Relaxed crystal structures

CaMg(O2)2 (P21/c), relaxed in r2SCAN+rVV10:
{"group": "P2_1/c", "cell": {"a": 5.11, "b": 4.992, "c": 5.141, "beta": 91.12}, "sites": [["Mg", "2a", 0, 0, 0], ["Ca", "2d", 0.5, 0, 0.5], ["O", "4e", 0.3876, 0.4457, 0.4225], ["O", "4e", 0.0525, 0.5983, 0.9033]]}

SiO(SeO3) (Pnma), relaxed in r2SCAN+rVV10:
{"group": "Pnma", "cell": {"a": 5.217, "b": 5.177, "c": 13.027}, "sites": [["Si", "4c", 0.1561, 0.25, 0.1789], ["Se", "4c", 0.1303, 0.25, 0.5819], ["O", "4c", 0.1263, 0.25, 0.4575], ["O", "4c", 0.4122, 0.25, 0.2464], ["O", "8d", 0.1373, 0.5091, 0.1083]]}

SiO(SO3) (Pnma), relaxed in r2SCAN+rVV10:
{"group": "Pnma", "cell": {"a": 5.253, "b": 5.028, "c": 12.72}, "sites": [["Si", "4c", 0.1624, 0.25, 0.1789], ["S", "4c", 0.1569, 0.25, 0.5785], ["O", "4c", 0.1398, 0.25, 0.465], ["O", "4c", 0.4186, 0.25, 0.246], ["O", "8d", 0.1423, 0.5156, 0.1055]]}

SiO(SO3) (Pnma), relaxed in r2SCAN+rVV10:
{"group": "Pnma", "cell": {"a": 5.138, "b": 5.011, "c": 12.589}, "sites": [["Si", "4c", 0.7017, 0.25, 0.3178], ["S", "4c", 0.783, 0.75, 0.4525], ["O", "4c", 0.0532, 0.75, 0.4195], ["O", "4c", 0.9986, 0.25, 0.2794], ["O", "8d", 0.636, 0.5139, 0.3886]]}

SiO(SO3) (Pna21), relaxed in r2SCAN+rVV10:
{"group": "Pna2_1", "cell": {"a": 9.284, "b": 6.736, "c": 5.266}, "sites": [["Si", "4a", 0.047, 0.113, 0.033], ["S", "4a", 0.3394, 0.0764, 0.2213], ["O", "4a", 0.0119, 0.973, 0.2703], ["O", "4a", 0.2203, 0.1529, 0.012], ["O", "4a", 0.4766, 0.1647, 0.0726], ["O", "4a", 0.3152, 0.1965, 0.4449]]}

SiO(SO3) (P21/c), relaxed in r2SCAN+rVV10:
{"group": "P2_1/c", "cell": {"a": 4.515, "b": 5.157, "c": 14.273, "beta": 102.13}, "sites": [["Si", "4e", 0.1168, 0.3974, 0.308], ["S", "4e", 0.6955, 0.2372, 0.4301], ["O", "4e", 0.0253, 0.6821, 0.2689], ["O", "4e", 0.682, 0.9642, 0.4067], ["O", "4e", 0.487, 0.3835, 0.3359], ["O", "4e", 1.0112, 0.3472, 0.4103]]}

SiO(SO3) (P21/c), relaxed in r2SCAN+rVV10:
{"group": "P2_1/c", "cell": {"a": 4.549, "b": 13.971, "c": 5.199, "beta": 90.52}, "sites": [["Si", "4e", 0.2507, 0.3095, 0.3874], ["S", "4e", 0.7432, 0.432, 0.2367], ["O", "4e", 0.1769, 0.2656, 0.663], ["O", "4e", 0.7319, 0.4081, 0.9665], ["O", "4e", 0.5986, 0.3398, 0.3876], ["O", "4e", 0.0726, 0.4103, 0.3401]]}

SiO(SO3) (I-4), relaxed in r2SCAN+rVV10:
{"group": "I-4", "cell": {"a": 12.293, "c": 4.545}, "sites": [["Si", "8g", 0.1566, 0.0807, 0.0721], ["S", "8g", 0.3073, 0.1058, 0.5672], ["O", "8g", 0.0467, 0.1444, -0.005], ["O", "8g", 0.1825, 0.1027, 0.4193], ["O", "8g", 0.261, 0.1315, 0.8942], ["O", "8g", 0.345, -0.0048, 0.5597]]}

SiO(SO3) (P21/c), relaxed in r2SCAN:
{"group": "P2_1/c", "cell": {"a": 4.552, "b": 5.201, "c": 14.871, "beta": 101.86}, "sites": [["Si", "4e", 0.1126, 0.3836, 0.3067], ["S", "4e", 0.6909, 0.2397, 0.4261], ["O", "4e", 0.02, 0.6597, 0.2635], ["O", "4e", 0.6825, 0.9669, 0.408], ["O", "4e", 0.4794, 0.3737, 0.3344], ["O", "4e", 0.0014, 0.349, 0.4047]]}

AsPO4 (R3), relaxed in r2SCAN+rVV10:
{"group": "R3", "cell": {"a": 4.657, "c": 13.115}, "sites": [["P", "3a", 0, 0, 0.048], ["As", "3a", 0, 0, 0.592], ["O", "3a", 0, 0, 0.1609], ["O", "9b", 0.3254, 0.0344, 0.0029]]}

SiO(SeO3) (P21/c), relaxed in r2SCAN+rVV10:
{"group": "P2_1/c", "cell": {"a": 4.585, "b": 4.869, "c": 15.433, "beta": 102.01}, "sites": [["Si", "4e", 0.1197, 0.3998, 0.3043], ["Se", "4e", 0.6926, 0.2405, 0.4305], ["O", "4e", 0.0498, 0.7144, 0.2768], ["O", "4e", 0.6878, 0.9099, 0.4239], ["O", "4e", 0.4798, 0.3451, 0.3242], ["O", "4e", 0.0349, 0.3298, 0.3999]]}

SiO(SeO3) (Pna21), relaxed in r2SCAN+rVV10:
{"group": "Pna2_1", "cell": {"a": 9.731, "b": 6.764, "c": 5.268}, "sites": [["Si", "4a", 0.0441, 0.1156, 0.033], ["Se", "4a", 0.335, 0.0596, 0.2168], ["O", "4a", 0.0185, 0.9937, 0.2892], ["O", "4a", 0.2084, 0.1564, -0.0003], ["O", "4a", 0.4754, 0.163, 0.0433], ["O", "4a", 0.3156, 0.2008, 0.4603]]}

SiO(SeO3) (C2/m), relaxed in r2SCAN+rVV10:
{"group": "C2/m", "cell": {"a": 13.184, "b": 5.171, "c": 5.216, "beta": 99.07}, "sites": [["Si", "4i", 0.9287, 0, 0.2201], ["Se", "4i", 0.3315, 0, 0.4021], ["O", "4i", 0.2071, 0, 0.3576], ["O", "2a", 0, 0, 0], ["O", "2c", 0, 0, 0.5], ["O", "8j", 0.8576, 0.259, 0.1803]]}

SiO(SeO3) (P21), relaxed in r2SCAN+rVV10:
{"group": "P2_1", "cell": {"a": 4.915, "b": 4.97, "c": 7.209, "beta": 103.39}, "sites": [["Si", "2a", 0.1055, 0, 0.1224], ["Se", "2a", 0.2908, 0.3978, 0.6189], ["O", "2a", 0.0129, 0.2059, 0.9465], ["O", "2a", 0.0278, 0.5905, 0.6991], ["O", "2a", 0.3195, 0.5944, 0.4451], ["O", "2a", 0.4455, 0.0153, 0.182]]}
